Relaxed surfaces of MgSi2P2Cl2 (R-3m)

Miller indices refer to the conventional cell with roughly a = 3.6 Å, c = 41.2 Å. A slab's termination, or an adsorbate's site, needn't be the most stable one. Unless it was free, the lattice is the bulk crystal's, which may come from another functional.

A (1 0 -1 10) slab (20 Cl, 10 Mg, 20 P and 20 Si atoms), relaxed in r2SCAN+rVV10:
70
Lattice="3.5534 0 0 0 34.2304 0 0 0 26.6642" pbc="T T F"
Cl 0 9.689 6.877
Cl 0 13.004 7.138
Mg 1.777 11.19 7.356
P 0 5.474 7.726
P 0 22.376 7.819
Si 0 3.197 7.95
Si 0 20.109 8.121
P 1.777 2.252 8.964
Cl 1.777 28.876 9.031
Si 1.777 5.774 9.108
P 1.777 19.205 9.171
Si 1.777 22.73 9.189
Cl 1.777 32.177 9.448
Mg 0 13.364 9.617
Cl 1.777 15.096 9.596
Mg 0 30.356 9.557
Cl 1.777 11.613 9.757
P 1.777 7.855 9.962
P 1.777 24.843 9.96
Si 1.777 3.928 10.507
Si 1.777 20.938 10.65
Si 0 7.623 11.37
Si 0 24.668 11.377
P 0 3.679 11.896
P 0 20.75 12.044
Cl 0 30.627 11.985
Mg 1.777 32.37 11.951
Cl 0 34.095 12.006
Cl 0 13.57 12.113
Mg 1.777 15.288 12.125
Cl 0 17.016 12.172
P 0 26.698 12.374
P 0 9.602 12.464
Si 0 5.76 12.798
Si 0 22.858 12.881
Si 1.777 26.643 13.783
Si 1.777 9.511 13.866
P 1.777 5.668 14.2
P 1.777 22.803 14.29
Cl 1.777 32.485 14.492
Mg 0 34.213 14.539
Cl 1.777 1.701 14.551
P 1.777 28.751 14.62
Cl 1.777 15.406 14.658
Mg 0 17.131 14.713
Cl 1.777 18.875 14.679
P 1.777 11.591 14.768
Si 1.777 7.648 15.294
Si 1.777 24.833 15.288
Si 0 28.563 16.014
Si 0 11.343 16.157
P 0 7.416 16.702
P 0 24.658 16.704
Cl 0 3.657 16.907
Mg 1.777 1.907 17.047
Cl 0 0.175 17.068
Mg 1.777 19.145 17.107
Cl 0 17.324 17.216
Si 0 26.771 17.475
P 0 30.297 17.493
Si 0 9.497 17.556
Cl 0 20.625 17.633
P 0 13.018 17.7
Si 1.777 29.392 18.543
Si 1.777 12.074 18.714
P 1.777 27.125 18.845
P 1.777 9.797 18.939
Mg 0 4.081 19.308
Cl 1.777 2.266 19.526
Cl 1.777 5.582 19.787

A (0 1 -1 17) slab (12 Cl, 6 Mg, 12 P and 12 Si atoms), relaxed in r2SCAN+rVV10 with the first 18 atoms held:
42
Lattice="3.5534 0 0 1.7767 22.1767 0 0 0 27.5566" pbc="T T F"
Cl 3.553 2.764 10.962
Cl 1.777 5.291 12.519
P 1.777 10.566 12.59
Mg 1.777 2.818 12.691
Si 3.553 11.976 12.725
Si 1.777 15.837 12.658
P 3.553 17.246 12.792
Cl 1.777 0.344 12.864
Cl 3.553 2.871 14.42
P 3.553 8.146 14.492
Mg 3.553 0.398 14.592
Si 1.777 9.556 14.626
Si 3.553 13.417 14.559
P 1.777 14.827 14.693
Cl 1.777 20.101 14.765
Cl 1.777 0.452 16.321
Si 1.777 10.997 16.46
P 3.553 12.407 16.594
Cl 3.553 8.308 7.373
Mg 1.777 7.723 8.827
Cl 1.777 5.264 9.027
P 1.777 16.237 9.399
P 1.777 20.768 9.685
Si 3.553 19.538 9.856
Si 3.553 17.275 10.438
Cl 3.553 7.773 10.635
P 3.553 13.056 10.661
Mg 3.553 5.276 10.778
Si 1.777 14.46 10.838
Si 3.553 7.267 16.543
Mg 3.553 20.115 16.508
Cl 3.553 17.617 16.592
P 1.777 5.873 16.774
Cl 1.777 20.1 18.253
Si 3.553 8.678 18.366
Mg 1.777 17.629 18.402
P 1.777 10.071 18.553
Si 1.777 5.992 19.075
Si 1.777 3.719 19.622
P 3.553 2.483 19.752
Cl 3.553 17.03 19.847
P 3.553 7.098 19.995

A (01-18) slab (10 Cl, 5 Mg, 10 P and 10 Si atoms), relaxed in r2SCAN+rVV10:
35
Lattice="3.5534 0 0 0 15.9703 0 0 0 28.0713" pbc="T T F"
Cl 0 11.112 6.999
P 0 6.296 7.588
Si 1.777 5.227 8.22
Mg 1.777 11.175 8.558
P 0 1.984 8.941
Si 1.777 3.292 9.532
Cl 1.777 9.022 9.743
Cl 0 11.957 10.205
Si 0 0.911 10.929
P 1.777 15.486 11.067
Mg 0 9.733 11.335
P 1.777 4.013 11.717
Si 0 2.742 12.342
Cl 0 7.451 12.416
Cl 1.777 10.345 12.964
Si 1.777 15.106 13.311
P 0 13.701 13.504
Mg 1.777 8.064 14.036
P 0 2.426 14.567
Si 1.777 1.021 14.76
Cl 1.777 5.782 15.107
Cl 0 8.677 15.655
Si 0 13.386 15.73
P 1.777 12.114 16.354
Mg 0 6.394 16.736
P 1.777 0.642 17.004
Si 0 15.217 17.143
Cl 0 4.171 17.866
Cl 1.777 7.106 18.328
Si 1.777 12.836 18.539
P 0 14.143 19.13
Mg 1.777 4.952 19.513
Si 1.777 10.9 19.851
P 0 9.832 20.483
Cl 0 5.015 21.072
